Relaxed structures: Tl(0001) on HfSiO4(101) (zircon structure)

The metal film is strained to fit the substrate, and the learned potential PET-MAD placed it. DFT then relaxed the substrate's upper half and the film's two nearest planes, with the rest of the film rigid.

The substrate's slab alone (16 Hf, 64 O and 16 Si atoms), relaxed in r2SCAN+rVV10:
96
Lattice="-7.1299 5.2779 0 -7.8139 -10.5557 0 0 0 29.3887" pbc="T T F"
O -11.56 -7.359 5.501
O -6.042 -7.359 5.501
O -10.011 -5.266 5.5
O -4.492 -5.266 5.5
O -7.653 -2.081 5.501
O -2.135 -2.081 5.501
O -6.104 0.012 5.5
O -0.586 0.012 5.5
Hf -7.027 -9.095 5.626
Hf -8.638 -3.817 5.626
Hf -3.12 -3.817 5.626
Hf -4.731 1.461 5.626
O -8.65 -7.894 5.895
O -10.261 -2.616 5.895
O -4.743 -2.616 5.895
O -6.354 2.662 5.895
Si -11.259 -5.962 6.246
Si -5.741 -5.962 6.246
Si -7.352 -0.684 6.246
Si -1.834 -0.684 6.246
O -12.601 -4.969 6.289
O -7.083 -4.969 6.289
O -8.694 0.309 6.289
O -3.176 0.309 6.289
Si -8.594 -7.935 7.476
Si -10.205 -2.658 7.476
Si -4.687 -2.658 7.476
Si -6.298 2.62 7.476
O -7.258 -8.925 7.64
O -8.87 -3.647 7.64
O -3.351 -3.647 7.64
O -4.963 1.631 7.64
O -11.142 -6.049 7.919
O -5.623 -6.049 7.919
O -7.235 -0.771 7.919
O -1.716 -0.771 7.919
O -9.863 -8.517 8.279
O -8.408 -6.553 8.279
O -11.474 -3.239 8.279
O -5.956 -3.239 8.279
O -10.019 -1.275 8.279
O -4.501 -1.275 8.279
O -7.567 2.039 8.279
O -6.113 4.003 8.279
Hf -12.88 -4.763 8.593
Hf -7.362 -4.763 8.593
Hf -8.973 0.515 8.593
Hf -3.455 0.515 8.593
Hf -10.207 -6.741 9.654
Hf -11.818 -1.464 9.654
Hf -6.3 -1.464 9.654
Hf -7.911 3.814 9.654
O -14.644 -4.979 9.977
O -9.126 -4.979 9.977
O -13.189 -3.013 9.977
O -7.67 -3.013 9.977
O -10.737 0.299 9.977
O -5.219 0.299 9.977
O -9.282 2.265 9.977
O -3.763 2.265 9.977
O -11.911 -5.48 10.364
O -6.393 -5.48 10.364
O -8.004 -0.203 10.364
O -2.486 -0.203 10.364
O -8.676 -7.875 10.62
O -10.287 -2.597 10.62
O -4.769 -2.597 10.62
O -6.381 2.681 10.62
Si -7.338 -8.865 10.771
Si -8.95 -3.587 10.771
Si -3.432 -3.587 10.771
Si -5.043 1.691 10.771
O -10.457 -6.557 11.986
O -4.938 -6.557 11.986
Si -11.793 -5.568 12.047
Si -6.274 -5.568 12.047
O -6.55 -1.279 11.986
O -1.032 -1.279 11.986
Si -7.886 -0.29 12.047
Si -2.367 -0.29 12.047
O -7.276 -8.912 12.353
O -8.887 -3.634 12.353
O -3.368 -3.634 12.353
O -4.98 1.644 12.353
Hf -8.897 -7.712 12.629
Hf -10.508 -2.434 12.629
Hf -4.99 -2.434 12.629
Hf -6.602 2.844 12.629
O -13.045 -6.262 12.782
O -7.526 -6.262 12.782
O -11.494 -4.168 12.782
O -5.976 -4.168 12.782
O -9.138 -0.985 12.782
O -3.619 -0.984 12.782
O -7.587 1.11 12.782
O -2.069 1.11 12.782

The strained film alone (44 Tl atoms), relaxed in r2SCAN+rVV10:
44
Lattice="-7.1299 5.2779 0 -7.8139 -10.5557 0 0 0 29.3887" pbc="T T F"
Tl -7.028 -9.233 15.27
Tl -10.331 -8.273 15.269
Tl -7.552 -5.874 15.269
Tl -10.855 -4.915 15.269
Tl -4.773 -3.475 15.269
Tl -8.076 -2.515 15.27
Tl -11.379 -1.556 15.269
Tl -1.994 -1.076 15.269
Tl -5.297 -0.116 15.27
Tl -8.6 0.843 15.27
Tl -5.82 3.242 15.269
Tl -8.466 -7.616 17.966
Tl -11.769 -6.656 17.966
Tl -5.687 -5.217 17.966
Tl -8.99 -4.257 17.966
Tl -12.293 -3.297 17.966
Tl -2.908 -2.818 17.966
Tl -6.211 -1.858 17.966
Tl -9.514 -0.898 17.966
Tl -3.431 0.541 17.966
Tl -6.734 1.501 17.966
Tl -7.258 4.859 17.966
Tl -7.076 -9.181 20.549
Tl -10.379 -8.221 20.549
Tl -7.6 -5.822 20.549
Tl -10.903 -4.863 20.549
Tl -4.821 -3.423 20.549
Tl -8.124 -2.464 20.549
Tl -11.427 -1.504 20.549
Tl -2.042 -1.024 20.549
Tl -5.345 -0.065 20.549
Tl -8.648 0.895 20.549
Tl -5.869 3.294 20.549
Tl -8.352 -7.742 23.307
Tl -11.655 -6.782 23.307
Tl -5.573 -5.343 23.307
Tl -8.876 -4.383 23.307
Tl -12.179 -3.423 23.307
Tl -2.794 -2.943 23.307
Tl -6.097 -1.984 23.307
Tl -9.4 -1.024 23.307
Tl -3.317 0.415 23.307
Tl -6.62 1.375 23.307
Tl -7.144 4.733 23.307
